Relaxed crystal structures

Hf2Ni2GaBi (P-4m2), no spin, relaxed in r2SCAN:
{"group": "P-4m2", "cell": {"a": 4.265, "c": 6.022}, "sites": [["Ga", "1a", 0, 0, 0], ["Bi", "1c", 0.5, 0.5, 0.5], ["Hf", "1b", 0.5, 0.5, 0], ["Hf", "1d", 0, 0, 0.5], ["Ni", "2g", 0, 0.5, 0.2435]]}

Hf2Pd2GaBi (P-4m2), relaxed in r2SCAN:
{"group": "P-4m2", "cell": {"a": 4.446, "c": 6.284}, "sites": [["Ga", "1a", 0, 0, 0], ["Bi", "1c", 0.5, 0.5, 0.5], ["Hf", "1b", 0.5, 0.5, 0], ["Hf", "1d", 0, 0, 0.5], ["Pd", "2g", 0, 0.5, 0.2402]]}

Zr2Pd2GaBi (P-4m2), relaxed in r2SCAN:
{"group": "P-4m2", "cell": {"a": 4.468, "c": 6.32}, "sites": [["Ga", "1a", 0, 0, 0], ["Bi", "1c", 0.5, 0.5, 0.5], ["Zr", "1b", 0.5, 0.5, 0], ["Zr", "1d", 0, 0, 0.5], ["Pd", "2g", 0, 0.5, 0.2396]]}

Zr2Pd2GaBi (I-42d), relaxed in r2SCAN:
{"group": "I-42d", "cell": {"a": 6.332, "c": 12.609}, "sites": [["Ga", "4a", 0, 0, 0], ["Bi", "4b", 0, 0, 0.5], ["Zr", "8c", 0, 0, 0.2434], ["Pd", "8d", 0.237, 0.25, 0.125]]}

Zr2Pt2GaBi (P-4m2), relaxed in r2SCAN:
{"group": "P-4m2", "cell": {"a": 4.487, "c": 6.347}, "sites": [["Ga", "1a", 0, 0, 0], ["Bi", "1c", 0.5, 0.5, 0.5], ["Zr", "1b", 0.5, 0.5, 0], ["Zr", "1d", 0, 0, 0.5], ["Pt", "2g", 0, 0.5, 0.2386]]}
